Relaxed point defects in Rb2InGaTe4 (I-42m)

Each is one defect in a periodic cell, named by the atoms that it adds and removes. Nearby atoms may have rearranged, and its site needn't be the most stable one. Unless it was free, the lattice is the bulk crystal's, which may come from another functional.

One Te vacancy (Ga6In6Rb12Te23, charge +2), loosely relaxed in r2SCAN+rVV10:
47
Lattice="8.7839 -8.7839 0 8.7839 8.7839 0 4.3919 4.3919 10.8298" pbc="T T T"
Rb 13.011 0.085 0.015
Rb 8.877 4.231 0.014
Ga 4.412 4.406 0.099
Te 11.704 -2.946 1.728
Te 5.842 2.919 1.734
Te 14.668 2.94 1.671
Te 11.728 5.877 1.665
Te 7.331 -1.457 1.857
Te 10.234 1.447 1.942
Te 7.197 7.184 1.942
Rb 8.786 -4.353 3.603
Rb 4.431 0.001 3.6
Ga 8.767 -0.024 3.597
Rb 13.105 0.081 3.607
Rb 8.858 4.311 3.61
In 13.229 4.442 3.58
In 4.484 4.485 3.634
Ga 8.275 8.263 4.054
Te 10.255 -1.451 5.285
Te 7.335 1.465 5.281
Te 16.131 1.493 5.332
Te 10.281 7.335 5.345
Te 3.021 3.008 5.523
Te 11.757 2.957 5.467
Te 14.667 5.869 5.546
Te 5.977 5.968 5.54
In 8.833 0.045 7.193
Rb 13.149 0.064 7.206
Rb 8.843 4.364 7.209
Ga 13.187 4.399 7.194
Ga 4.478 4.471 7.178
Rb 17.59 4.463 7.214
Rb 13.244 8.806 7.224
In 8.914 8.914 7.282
Te 11.733 -2.873 8.875
Te 14.652 2.947 8.874
Te 5.917 2.954 8.883
Te 11.734 5.868 8.872
Te 7.426 7.423 9.114
Te 16.149 7.355 9.083
Te 10.274 1.48 9.152
Te 10.35 10.341 9.308
In 21.266 3.7 10.317
Ga 8.804 0.011 10.807
Rb 13.196 0.057 10.788
Rb 8.843 4.41 10.792
In 13.196 4.412 10.799

One Te vacancy (Ga6In6Rb12Te23, charge -2), relaxed in r2SCAN+rVV10:
47
Lattice="8.7839 -8.7839 0 8.7839 8.7839 0 4.3919 4.3919 10.8298" pbc="T T T"
Rb 13.23 -0.04 0.011
Rb 8.746 4.452 -0.001
In 0.417 0.346 0.312
Te 11.663 -3.019 1.693
Te 5.777 2.879 1.698
Te 14.637 2.932 1.679
Te 11.721 5.846 1.669
Te 7.345 7.338 1.832
Te 7.31 -1.492 1.878
Te 10.259 1.466 1.971
Ga 17.759 0.292 3.467
Rb 8.803 -4.578 3.594
Rb 13.282 -0.053 3.6
Rb 4.238 0.018 3.587
Ga 8.757 -0.028 3.585
In 13.224 4.437 3.603
Rb 8.724 4.499 3.593
In 4.418 4.415 3.651
Te 10.21 -1.496 5.264
Te 7.293 1.427 5.264
Te 11.714 2.931 5.441
Te 10.283 7.229 5.396
Te 15.935 1.561 5.47
Te 2.942 2.923 5.526
Te 5.852 5.834 5.596
Te 14.66 5.864 5.567
In 17.577 0.037 7.121
In 8.781 -0.004 7.19
Rb 13.099 -0.026 7.195
Rb 8.784 4.36 7.184
Ga 13.156 4.361 7.204
Rb 17.599 4.381 7.241
Rb 13.131 8.791 7.232
Ga 4.387 4.37 7.333
Te 11.684 -2.943 8.9
Te 5.875 2.856 8.861
Te 14.624 2.899 8.888
Te 11.705 5.825 8.901
Te 10.251 1.447 9.14
Te 7.316 7.294 9.057
Te 16.107 7.312 9.109
Te 10.215 10.204 9.173
Rb 13.188 -0.077 10.773
Rb 8.723 4.391 10.762
In 13.215 4.397 10.819
Ga 8.738 8.729 10.793
Ga 17.565 8.77 10.813

One Te vacancy (Ga6In6Rb12Te23, charge +1, atomic moments summing to 0.6 μB), relaxed in r2SCAN+rVV10:
47
Lattice="8.7839 -8.7839 0 8.7839 8.7839 0 4.3919 4.3919 10.8298" pbc="T T T"
Rb 13.052 0.074 0.008
Rb 8.867 4.275 0.011
Ga 4.421 4.413 0.073
Te 11.717 -2.932 1.714
Te 5.86 2.932 1.718
Te 14.664 2.945 1.663
Te 11.738 5.88 1.667
Te 7.338 -1.456 1.867
Te 10.253 1.465 1.945
Te 7.211 7.207 1.925
Rb 8.797 -4.384 3.602
Rb 4.399 0.015 3.602
Ga 8.78 -0.012 3.594
Rb 13.138 0.083 3.603
Rb 8.869 4.35 3.604
In 13.235 4.444 3.584
In 4.53 4.53 3.615
Ga 16.79 -0.772 4.286
Te 10.263 -1.443 5.277
Te 7.34 1.47 5.27
Te 16.097 1.527 5.356
Te 10.302 7.315 5.358
Te 3.045 3.043 5.481
Te 11.759 2.963 5.475
Te 6.023 6.016 5.534
Te 14.67 5.874 5.557
In 8.833 0.049 7.186
Rb 13.171 0.066 7.207
Rb 8.856 4.391 7.208
Ga 13.192 4.401 7.209
Rb 17.608 4.43 7.215
Ga 4.503 4.485 7.178
Rb 13.213 8.823 7.217
In 17.675 0.112 7.262
Te 11.726 -2.865 8.836
Te 5.939 2.937 8.849
Te 14.656 2.958 8.901
Te 11.749 5.873 8.896
Te 10.278 1.481 9.144
Te 7.405 7.394 9.147
Te 16.15 7.356 9.074
Te 10.343 10.336 9.255
In 12.438 12.428 10.258
Ga 8.803 0.017 10.808
Rb 13.189 0.034 10.789
Rb 8.829 4.412 10.792
In 13.205 4.42 10.815

One Te vacancy (Ga6In6Rb12Te23, charge -1, atomic moments summing to 0.6 μB), relaxed in r2SCAN+rVV10:
47
Lattice="8.7839 -8.7839 0 8.7839 8.7839 0 4.3919 4.3919 10.8298" pbc="T T T"
In 0.343 0.315 0.403
Te 11.674 -3.022 1.696
Te 5.77 2.884 1.698
Te 14.645 2.932 1.681
Te 11.72 5.851 1.674
Te 7.212 7.206 1.809
Te 7.322 -1.468 1.859
Te 10.248 1.459 1.951
Ga 17.495 -0.041 3.461
Rb 8.813 -4.481 3.595
Rb 13.214 -0.055 3.594
Rb 4.314 0.029 3.591
Ga 8.762 -0.024 3.592
Rb 8.731 4.429 3.593
In 13.228 4.438 3.597
In 4.444 4.438 3.665
Te 10.228 -1.475 5.275
Te 7.31 1.438 5.275
Te 16.038 1.485 5.294
Te 10.25 7.279 5.275
Te 11.725 2.935 5.443
Te 14.645 -2.919 5.625
Te 2.971 2.968 5.567
Te 14.66 5.867 5.567
In 17.602 0.043 7.129
In 8.796 0.008 7.202
Rb 13.121 -0.018 7.191
Rb 8.783 4.347 7.191
Ga 13.163 4.366 7.192
Rb 17.63 4.393 7.24
Rb 13.168 8.828 7.238
Ga 4.408 4.402 7.369
Te 14.636 2.915 8.873
Te 11.711 5.84 8.872
Te 11.722 -2.929 8.99
Te 5.865 2.919 8.977
Te 7.323 7.315 9.038
Te 10.25 1.46 9.147
Te 16.112 7.323 9.101
Te 10.223 10.22 9.166
Ga 8.783 -0.01 10.814
Rb 13.196 -0.034 10.771
Rb 8.751 4.402 10.771
In 13.209 4.412 10.798
Rb 17.573 4.377 10.827
Ga 8.746 8.737 10.795
Rb 13.17 8.791 10.824

One Ga vacancy (Ga5In6Rb12Te24, charge -3), relaxed in r2SCAN+rVV10:
47
Lattice="8.7839 -8.7839 0 8.7839 8.7839 0 4.3919 4.3919 10.8298" pbc="T T T"
In 8.804 0.036 0.034
In 17.578 0.017 0.242
Te 10.406 -7.159 1.747
Te 11.711 -2.942 1.678
Te 5.842 2.932 1.683
Te 14.623 2.939 1.661
Te 11.728 5.836 1.659
Te 7.154 7.155 1.661
Te 7.308 -1.483 1.936
Te 10.274 1.49 2.026
Rb 8.778 -4.594 3.614
In 13.217 -4.346 3.597
Rb 4.196 -0.01 3.612
Ga 8.772 -0.02 3.6
Rb 13.403 -0.013 3.613
In 13.21 4.422 3.619
Rb 8.771 4.614 3.613
Te 10.244 -1.466 5.284
Te 7.32 1.459 5.272
Te 15.901 1.662 5.536
Te 11.711 2.928 5.479
Te 2.97 2.964 5.506
Te 10.445 7.129 5.54
Te 5.857 5.856 5.6
Te 14.651 5.867 5.572
In 17.559 0 6.967
In 8.81 0.03 7.195
Rb 13.149 0.002 7.229
Rb 8.783 4.367 7.226
Ga 13.157 4.377 7.233
Rb 17.609 4.376 7.226
Rb 13.158 8.829 7.226
Ga 4.388 4.385 7.288
Te 14.624 2.947 8.945
Te 11.719 5.85 8.936
Te 11.725 -2.945 8.952
Te 16.117 -1.449 9.005
Te 5.836 2.942 8.961
Te 10.193 10.192 9.041
Te 16.107 7.322 9.076
Te 10.249 1.467 9.167
Ga 8.759 8.759 10.739
Rb 13.242 -0.018 10.82
Rb 17.565 4.354 10.807
Rb 8.761 4.455 10.819
Rb 13.136 8.787 10.804
Ga 17.551 8.763 10.813

One Ga vacancy (Ga5In6Rb12Te24, charge -2, atomic moments summing to 0.6 μB), relaxed in r2SCAN+rVV10:
47
Lattice="8.7839 -8.7839 0 8.7839 8.7839 0 4.3919 4.3919 10.8298" pbc="T T T"
In 8.808 0.038 0.016
Ga 4.379 4.378 0.015
In 17.554 -0.003 0.094
Te 14.629 2.938 1.645
Te 11.717 5.837 1.644
Te 7.192 7.159 1.625
Te 10.375 -7.182 1.652
Te 11.718 -2.932 1.735
Te 5.843 2.929 1.741
Te 7.313 -1.468 1.922
Te 10.277 1.487 2.008
Rb 8.762 -4.56 3.624
In 13.216 -4.347 3.647
Rb 4.19 -0.019 3.618
Ga 8.777 -0.013 3.592
Rb 13.409 0.005 3.612
In 13.21 4.424 3.593
Rb 8.785 4.596 3.612
Te 10.25 -1.464 5.269
Te 7.311 1.457 5.258
Te 11.735 -5.831 5.518
Te 15.967 1.625 5.536
Te 11.722 2.935 5.463
Te 5.875 5.864 5.605
Te 14.646 5.868 5.551
Te 10.386 7.141 5.559
In 8.781 8.781 7.055
In 8.805 0.026 7.174
Rb 13.142 0.006 7.236
Rb 8.779 4.349 7.235
Ga 13.16 4.382 7.215
Rb 17.6 4.388 7.231
Rb 13.164 8.817 7.225
Ga 4.389 4.388 7.261
Te 11.716 -2.929 8.912
Te 5.842 2.931 8.926
Te 14.627 2.947 8.921
Te 11.714 5.841 8.918
Te 10.244 1.462 9.145
Te 16.112 7.323 9.063
Te 16.114 -1.452 9.158
Te 10.198 10.193 9.154
Rb 13.184 0.078 10.809
Rb 8.838 4.404 10.822
Rb 17.504 4.39 10.805
Rb 13.172 8.72 10.811
Ga 17.552 8.766 10.799

One In vacancy (Ga6In5Rb12Te24, charge -3), relaxed in r2SCAN+rVV10:
47
Lattice="8.7839 -8.7839 0 8.7839 8.7839 0 4.3919 4.3919 10.8298" pbc="T T T"
Rb 8.799 -4.695 -0.001
In 8.807 0.033 0.022
Ga 13.167 4.382 0.05
Te 11.707 -2.953 1.635
Te 5.832 2.924 1.639
Te 7.302 -1.482 1.843
Te 14.623 2.932 1.756
Te 11.714 5.834 1.757
Te 10.268 1.487 1.936
Te 7.255 7.251 1.972
Te 1.536 1.536 2.072
Ga 8.769 8.766 3.396
Rb 8.829 -4.394 3.612
In 13.215 -4.35 3.628
Rb 13.198 -0.08 3.605
Rb 4.397 0.049 3.613
Ga 8.769 -0.02 3.599
Rb 8.7 4.412 3.609
In 13.207 4.42 3.656
Te 10.222 -1.453 5.299
Te 7.338 1.431 5.306
Te 16.092 1.459 5.256
Te 10.245 7.313 5.264
Te 11.716 2.926 5.519
Te 2.978 2.977 5.532
Te 14.634 -2.927 5.593
Te 14.646 5.862 5.614
In 17.591 0.028 7.122
Rb 13.165 0.009 7.218
Rb 8.793 4.388 7.22
Rb 17.595 4.352 7.213
Rb 13.132 8.814 7.214
In 8.826 0.027 7.263
Ga 13.157 4.373 7.255
Ga 4.393 4.39 7.38
Te 11.614 -2.844 8.758
Te 5.941 2.834 8.764
Te 14.624 2.926 8.939
Te 11.708 5.849 8.931
Te 7.334 7.323 9.019
Te 19.006 1.444 9.124
Te 10.263 1.479 9.241
Te 16.115 7.326 9.154
Rb 8.467 4.409 10.817
Rb 17.812 4.402 10.825
Ga 8.754 8.752 10.779
Rb 13.19 9.039 10.818

One In vacancy (Ga6In5Rb12Te24, charge -2, atomic moments summing to 0.6 μB), loosely relaxed in r2SCAN+rVV10:
47
Lattice="8.7839 -8.7839 0 8.7839 8.7839 0 4.3919 4.3919 10.8298" pbc="T T T"
In 8.805 0.03 0.025
Ga 13.161 4.377 0.057
Te 11.71 -2.947 1.607
Te 5.835 2.925 1.611
Te 14.626 2.932 1.759
Te 11.711 5.836 1.761
Te 7.307 -1.476 1.852
Te 10.263 1.477 1.942
Te 7.358 7.35 1.987
Te 10.257 -7.304 2.08
Rb 8.786 -4.355 3.609
In 13.195 -4.37 3.564
Rb 4.43 0.01 3.609
Ga 8.768 -0.019 3.614
Rb 13.157 -0.033 3.606
Rb 8.747 4.365 3.614
Ga 8.794 8.786 3.596
In 13.207 4.422 3.664
Te 10.232 -1.45 5.311
Te 7.33 1.435 5.318
Te 16.09 1.468 5.321
Te 10.254 7.303 5.331
Te 2.959 2.953 5.444
Te 11.716 2.932 5.528
Te 5.864 5.862 5.471
Te 14.645 5.86 5.62
Rb 13.17 0.005 7.207
In 17.587 0.021 7.188
Rb 8.779 4.382 7.21
Rb 17.595 4.359 7.21
Rb 13.137 8.81 7.211
Ga 13.163 -4.4 7.306
In 8.823 0.025 7.265
Ga 13.159 4.375 7.265
Te 11.644 -2.86 8.716
Te 5.897 2.866 8.735
Te 14.632 2.929 8.946
Te 11.702 5.847 8.939
Te 7.313 7.304 9.04
Te 10.248 10.238 9.137
Te 10.258 1.467 9.247
Te 16.114 7.324 9.155
Rb 13.166 -0.266 10.814
Rb 8.497 4.379 10.812
Rb 17.78 4.43 10.807
Ga 8.755 8.753 10.755
Rb 13.211 8.991 10.804

One interstitial Te atom (Ga6In6Rb12Te25, charge -2), relaxed in r2SCAN+rVV10:
49
Lattice="8.7839 -8.7839 0 8.7839 8.7839 0 4.3919 4.3919 10.8298" pbc="T T T"
In 8.829 -8.698 0.016
Rb 12.964 -0.105 0.037
In 8.895 0.026 0.004
Ga 13.084 4.397 0.039
Te 6.234 2.557 1.265
Te 14.506 2.899 1.713
Te 11.663 5.903 1.723
Te 10.291 -2.292 1.779
Te 16.126 -1.367 1.89
Te 7.177 -1.302 1.944
Te 10.261 -7.212 1.985
Te 12.855 -3.197 1.96
Te 10.179 1.653 2.02
Rb 13.046 -0.044 3.644
Ga 17.567 0.038 3.613
Rb 4.337 0.06 3.642
In 13.126 4.442 3.636
Rb 8.649 4.499 3.615
Rb 8.555 -4.476 3.729
Ga 8.639 0.169 3.653
In 5.07 3.656 3.931
Te 10.05 -1.379 5.32
Te 16.009 1.402 5.307
Te 10.232 7.329 5.284
Te 7.171 1.612 5.435
Te 11.589 2.941 5.415
Te 14.589 5.929 5.508
Te 11.554 -5.862 5.618
Te 14.631 -2.838 5.756
Ga 13.089 -4.395 7.217
Rb 13.003 0.03 7.21
In 17.564 0.024 7.197
Ga 13.055 4.438 7.198
Rb 17.475 4.442 7.239
Rb 13.121 8.781 7.241
In 8.72 0.09 7.304
Rb 8.802 4.434 7.26
Te 14.562 2.897 8.76
Te 11.602 -2.986 8.933
Te 5.814 2.955 8.932
Te 11.658 5.881 8.974
Te 16.083 -1.419 9.115
Te 10.278 10.252 9.067
Te 16.04 7.314 9.185
Te 10.212 1.503 9.295
Rb 13.024 -0.195 10.733
Ga 9.085 8.524 10.701
Rb 8.656 4.377 10.805
Rb 13.224 8.9 10.808

One interstitial Te atom (Ga6In6Rb12Te25, charge -1, atomic moments summing to 0.6 μB), relaxed in r2SCAN+rVV10:
49
Lattice="8.7839 -8.7839 0 8.7839 8.7839 0 4.3919 4.3919 10.8298" pbc="T T T"
In 8.847 -8.705 0.021
Rb 12.987 -0.056 0.014
In 8.83 0.093 0.009
Ga 13.07 4.4 0.027
Te 6.166 2.605 1.474
Te 14.496 2.909 1.708
Te 11.658 5.905 1.716
Te 10.26 -2.32 1.805
Te 12.849 -3.115 1.892
Te 16.152 -1.367 1.903
Te 7.194 -1.315 1.918
Te 10.271 -7.218 1.991
Te 10.172 1.649 2.003
Rb 4.34 0.003 3.639
Rb 13.054 -0.014 3.645
Ga 17.59 0.033 3.624
Ga 8.642 0.167 3.638
In 13.11 4.44 3.63
Rb 8.711 4.505 3.63
Rb 8.514 -4.499 3.733
In 4.967 3.806 3.881
Te 10.038 -1.377 5.302
Te 16.026 1.384 5.333
Te 10.246 7.321 5.3
Te 7.182 1.614 5.381
Te 11.605 2.944 5.457
Te 14.569 5.905 5.538
Te 11.613 -5.861 5.55
Te 14.649 -2.887 5.717
Ga 13.125 -4.43 7.243
Rb 13.025 0.004 7.209
Ga 13.064 4.424 7.2
Rb 17.486 4.406 7.235
In 8.795 8.781 7.211
Rb 13.138 8.797 7.235
In 8.711 0.091 7.276
Rb 8.797 4.404 7.26
Te 14.516 2.939 8.836
Te 11.627 -3.006 8.912
Te 5.835 2.929 8.948
Te 11.651 5.896 8.924
Te 16.096 -1.441 9.133
Te 16.029 7.335 9.149
Te 10.299 10.236 9.075
Te 10.19 1.492 9.258
Rb 13.004 -0.21 10.728
Ga 9.089 8.514 10.704
Rb 8.679 4.383 10.819
Rb 13.2 8.875 10.822

One interstitial Rb atom (Ga6In6Rb13Te24, charge +1), relaxed in r2SCAN+rVV10:
49
Lattice="8.7839 -8.7839 0 8.7839 8.7839 0 4.3919 4.3919 10.8298" pbc="T T T"
Ga 13.112 -4.387 0.006
Ga 4.347 -4.345 0
Rb 13.075 -0.051 0.015
Rb 4.408 0.07 0.047
In 17.489 0.081 0.062
Te 5.936 3.018 1.577
Te 14.508 2.886 1.654
Te 11.663 5.888 1.675
Te 11.67 -3.019 1.784
Te 7.321 -1.435 1.78
Te 15.992 -1.471 1.87
Te 10.265 1.436 1.901
Te 10.098 -7.266 2.075
Rb 8.328 -4.246 3.463
Ga 8.932 -0.197 3.538
Rb 4.441 -0.078 3.543
In 4.803 4.714 3.543
Rb 13.047 -0.025 3.589
Ga 17.323 -0.011 3.624
In 13.038 4.338 3.569
Rb 8.798 4.414 3.6
Te 7.549 1.258 5.179
Te 10.285 -1.759 5.295
Te 15.782 1.438 5.312
Te 10.137 7.484 5.327
Rb 18.924 2.553 5.532
Te 4.452 2.841 5.544
Te 11.592 2.859 5.462
Te 14.43 5.827 5.528
Te 14.861 -2.562 5.641
In 8.905 -0.097 7.198
Rb 12.988 0.019 7.247
Rb 8.76 4.324 7.209
Ga 13.01 4.315 7.197
In 17.275 -0.058 7.255
Rb 13.214 8.677 7.312
Ga 4.768 4.645 7.363
Rb 17.176 4.664 7.394
Te 11.657 -2.994 8.838
Te 14.514 2.886 8.867
Te 11.644 5.854 8.879
Te 18.869 1.482 9.062
Te 5.949 3.049 9.13
Te 16.066 7.401 9.143
Te 15.988 -1.502 9.213
Te 10.225 1.467 9.164
Rb 13.117 -0.022 10.818
In 13.184 4.466 10.769
Rb 13.145 8.878 10.787

One interstitial Ga atom (Ga7In6Rb12Te24, charge +3), relaxed in r2SCAN+rVV10:
49
Lattice="8.7839 -8.7839 0 8.7839 8.7839 0 4.3919 4.3919 10.8298" pbc="T T T"
Ga 13.185 4.317 0.037
Te 11.873 -3.028 1.634
Te 5.829 2.897 1.718
Te 14.638 2.881 1.705
Te 11.73 5.785 1.688
Te 7.487 -1.516 1.945
Te 1.491 1.423 1.947
Te 7.363 7.28 1.851
Te 10.244 1.289 2.06
Ga 10.14 -1.413 2.566
Rb 4.34 -0.084 3.613
Rb 8.791 4.443 3.609
In 13.207 4.372 3.629
Ga 8.772 8.742 3.586
Rb 8.718 -4.587 3.656
Rb 13.346 -0.023 3.654
In 4.449 4.369 3.719
Ga 8.427 0.269 3.861
Te 10.057 -1.377 5.239
Te 16.095 1.421 5.297
Te 10.243 7.284 5.273
Te 7.047 1.7 5.446
Te 11.68 -5.865 5.494
Te 11.692 2.895 5.489
Te 14.629 -2.921 5.601
Te 14.626 5.835 5.584
In 8.812 8.781 7.144
Rb 13.094 0.001 7.22
Ga 4.372 4.338 7.228
Rb 8.847 4.417 7.205
Ga 13.125 4.36 7.196
Rb 17.554 4.357 7.226
Rb 13.07 8.738 7.215
In 8.505 0.346 7.441
Te 11.728 -2.987 8.896
Te 5.857 2.872 8.87
Te 14.597 2.931 8.944
Te 11.64 5.879 8.885
Te 7.312 7.24 9.005
Te 16.107 7.277 9.101
Te 10.27 10.211 9.128
Te 10.283 1.463 9.232
Ga 9.017 8.444 10.525
In 13.127 4.485 10.702
Rb 13.239 -0.149 10.806
Rb 8.683 4.349 10.82
In 4.445 4.384 10.821
Rb 17.662 4.389 10.797
Rb 13.216 8.801 10.81

One interstitial Ga atom (Ga7In6Rb12Te24, charge +1), relaxed in r2SCAN+rVV10:
49
Lattice="8.7839 -8.7839 0 8.7839 8.7839 0 4.3919 4.3919 10.8298" pbc="T T T"
Rb 4.284 -0.031 0.003
Rb 8.822 4.434 0.002
Ga 13.138 4.365 0.073
Te 11.949 -3.235 1.363
Te 5.988 2.767 1.666
Te 14.607 2.909 1.737
Te 11.704 5.835 1.756
Te 7.327 7.296 1.839
Te 1.457 1.441 1.926
Te 7.314 -1.427 1.975
Te 10.213 1.395 2.061
Ga 10.234 -1.509 2.588
In 4.504 4.311 3.542
Rb 8.705 -4.48 3.642
Rb 4.358 -0.007 3.627
Rb 13.268 -0.03 3.644
Rb 8.752 4.406 3.624
Ga 8.772 8.733 3.563
In 13.192 4.403 3.663
Ga 8.455 0.219 3.847
Te 10.244 7.272 5.23
Te 16.111 1.413 5.274
Te 11.688 -5.832 5.412
Te 10.055 -1.338 5.411
Te 14.607 -2.938 5.511
Te 7.108 1.653 5.51
Te 11.699 2.904 5.52
Te 14.63 5.842 5.616
In 8.842 8.767 7.138
Ga 13.137 -4.425 7.167
Rb 13.139 0.017 7.237
Rb 17.535 4.35 7.24
Rb 8.832 4.392 7.213
Ga 13.132 4.361 7.245
Rb 13.112 8.75 7.217
In 8.662 0.149 7.391
Te 11.699 -2.957 8.855
Te 5.823 2.927 8.866
Te 11.661 5.875 8.902
Te 14.571 2.946 8.995
Te 7.358 7.228 8.965
Te 10.33 10.192 9.065
Te 16.06 7.304 9.207
Te 10.251 1.481 9.301
Ga 9.043 8.472 10.598
In 13.185 -4.379 10.79
Rb 13.185 -0.117 10.809
Rb 17.605 4.362 10.81
In 13.1 4.497 10.819

One interstitial Ga atom (Ga7In6Rb12Te24, charge +2, atomic moments summing to 0.6 μB), relaxed in r2SCAN+rVV10:
49
Lattice="8.7839 -8.7839 0 8.7839 8.7839 0 4.3919 4.3919 10.8298" pbc="T T T"
Ga 13.157 4.345 0.049
Te 11.895 -3.132 1.54
Te 5.895 2.846 1.672
Te 14.616 2.897 1.721
Te 11.71 5.808 1.726
Te 7.34 7.285 1.843
Te 1.474 1.42 1.931
Te 7.417 -1.475 1.952
Te 10.241 1.331 2.047
Ga 10.169 -1.434 2.556
Rb 4.365 -0.04 3.611
Rb 13.311 -0.028 3.649
Rb 8.768 4.422 3.612
In 13.2 4.391 3.647
Ga 8.771 8.73 3.573
Rb 8.712 -4.539 3.65
In 4.5 4.322 3.653
Ga 8.431 0.255 3.856
Te 10.08 -1.377 5.301
Te 16.107 1.409 5.287
Te 10.243 7.275 5.256
Te 11.689 -5.853 5.463
Te 7.087 1.673 5.507
Te 11.7 2.899 5.504
Te 14.623 -2.928 5.568
Te 14.632 5.841 5.6
In 8.829 8.768 7.148
Rb 13.117 0.01 7.229
Ga 4.36 4.353 7.207
Rb 8.837 4.403 7.222
Ga 13.129 4.365 7.219
Rb 17.54 4.354 7.229
Rb 13.096 8.751 7.22
In 8.66 0.174 7.365
Te 11.7 -2.963 8.872
Te 5.838 2.906 8.875
Te 11.645 5.877 8.892
Te 14.586 2.936 8.961
Te 7.326 7.245 8.998
Te 10.287 10.21 9.103
Te 16.087 7.296 9.151
Te 10.273 1.459 9.26
Ga 8.971 8.517 10.585
In 13.119 4.492 10.744
Rb 13.205 -0.143 10.809
In 4.411 4.396 10.799
Rb 8.673 4.36 10.828
Rb 17.629 4.383 10.803
Rb 13.211 8.826 10.823

One interstitial In atom (Ga6In7Rb12Te24, charge +3), loosely relaxed in r2SCAN+rVV10:
49
Lattice="8.7839 -8.7839 0 8.7839 8.7839 0 4.3919 4.3919 10.8298" pbc="T T T"
Ga 13.171 4.344 0.042
Te 12.144 -3.077 1.59
Te 5.902 2.817 1.694
Te 14.632 2.913 1.709
Te 11.719 5.805 1.705
Te 7.355 -1.496 1.912
Te 7.362 7.296 1.856
Te 1.492 1.439 1.956
Te 10.182 1.37 2.051
In 10.169 -1.502 2.444
Rb 4.326 -0.075 3.623
In 13.193 4.39 3.64
Rb 8.773 4.455 3.609
Ga 8.781 8.738 3.591
Rb 8.665 -4.598 3.693
Rb 13.346 0.011 3.66
In 4.554 4.272 3.734
Ga 8.394 0.249 3.848
Te 10.003 -1.381 5.295
Te 16.102 1.396 5.319
Te 10.251 7.27 5.267
Te 11.674 -5.849 5.485
Te 7.053 1.684 5.464
Te 11.683 2.897 5.492
Te 14.615 5.836 5.602
Te 5.864 5.858 5.603
Rb 13.09 0.013 7.228
Rb 17.537 4.333 7.25
Ga 4.37 4.35 7.227
Rb 8.842 4.383 7.205
Ga 13.109 4.361 7.205
In 8.825 8.748 7.152
Rb 13.081 8.744 7.214
In 8.559 0.304 7.419
Te 11.726 -2.971 8.89
Te 5.843 2.885 8.875
Te 11.606 5.907 8.85
Te 14.558 2.953 8.993
Te 7.291 7.223 8.998
Te 16.103 7.295 9.116
Te 10.27 10.181 9.126
Te 10.286 1.47 9.241
Ga 9.022 8.386 10.522
In 13.056 4.544 10.708
Rb 13.271 -0.153 10.811
Rb 8.654 4.34 10.82
In 4.442 4.4 10.823
Rb 17.686 4.436 10.783
Rb 13.215 8.822 10.813

One interstitial In atom (Ga6In7Rb12Te24, charge +1), relaxed in r2SCAN+rVV10:
49
Lattice="8.7839 -8.7839 0 8.7839 8.7839 0 4.3919 4.3919 10.8298" pbc="T T T"
Rb 4.254 -0.035 0.007
In 8.669 0.147 0.022
Rb 8.839 4.459 0.007
Ga 13.119 4.377 0.089
Te 12.067 -3.347 1.231
Te 6.05 2.711 1.657
Te 14.586 2.913 1.743
Te 11.689 5.845 1.78
Te 7.326 7.308 1.836
Te 10.225 -7.325 1.923
Te 7.254 -1.404 1.986
Te 10.198 1.437 2.082
In 10.302 -1.607 2.561
In 4.534 4.298 3.497
Rb 4.339 0.01 3.633
Rb 8.74 4.412 3.625
Ga 8.774 8.733 3.559
Rb 8.63 -4.514 3.681
Rb 13.283 0.004 3.665
In 13.173 4.407 3.682
Ga 8.442 0.223 3.871
Te 10.265 7.267 5.208
Te 16.114 1.395 5.291
Te 11.68 -5.801 5.376
Te 14.595 -2.926 5.487
Te 10.019 -1.314 5.499
Te 7.087 1.68 5.51
Te 11.69 2.904 5.54
Te 14.612 5.842 5.638
Ga 13.131 -4.416 7.144
In 8.867 8.746 7.124
Rb 8.832 4.384 7.207
Rb 13.121 8.747 7.202
Rb 13.146 0.016 7.255
Rb 17.529 4.334 7.259
Ga 13.123 4.358 7.268
In 8.616 0.194 7.431
Te 11.692 -2.955 8.844
Te 5.816 2.934 8.853
Te 11.646 5.887 8.898
Te 7.378 7.199 8.932
Te 14.543 2.957 9.045
Te 10.376 10.177 9.021
Te 16.041 7.309 9.233
Te 10.245 1.493 9.331
Ga 9.167 8.366 10.519
In 13.182 -4.37 10.779
Rb 13.187 -0.121 10.819
Rb 17.617 4.365 10.811

One interstitial In atom (Ga6In7Rb12Te24, charge +2, atomic moments summing to 0.6 μB), relaxed in r2SCAN+rVV10:
49
Lattice="8.7839 -8.7839 0 8.7839 8.7839 0 4.3919 4.3919 10.8298" pbc="T T T"
Ga 13.138 4.36 0.069
Te 12.048 -3.256 1.436
Te 5.975 2.765 1.668
Te 14.602 2.909 1.73
Te 11.699 5.824 1.751
Te 7.34 7.289 1.841
Te 7.308 -1.434 1.947
Te 1.464 1.432 1.931
Te 10.204 1.412 2.057
In 10.22 -1.519 2.494
Rb 4.347 -0.027 3.627
In 4.55 4.275 3.627
Rb 8.752 4.433 3.621
Ga 8.776 8.726 3.568
Rb 8.663 -4.55 3.675
Rb 13.314 -0.001 3.661
In 13.184 4.397 3.665
Ga 8.415 0.264 3.864
Te 10.266 7.266 5.233
Te 16.113 1.393 5.298
Te 11.679 -5.836 5.435
Te 10.037 -1.346 5.386
Te 7.075 1.691 5.512
Te 11.693 2.897 5.522
Te 14.617 -2.928 5.55
Te 14.623 5.839 5.618
In 8.853 8.746 7.132
Ga 13.136 -4.428 7.188
Rb 13.121 0.02 7.243
Rb 17.529 4.336 7.248
Rb 8.836 4.389 7.213
Ga 13.119 4.366 7.237
Rb 13.11 8.746 7.204
In 8.623 0.213 7.405
Te 11.704 -2.957 8.861
Te 5.834 2.918 8.866
Te 11.622 5.9 8.874
Te 14.554 2.965 9.02
Te 7.342 7.221 8.972
Te 10.318 10.188 9.077
Te 16.071 7.303 9.178
Te 10.264 1.474 9.292
Ga 9.092 8.395 10.522
Rb 13.21 -0.149 10.811
In 4.408 4.401 10.794
Rb 8.643 4.35 10.825
Rb 17.64 4.379 10.802
In 13.059 4.551 10.776
Rb 13.227 8.843 10.828
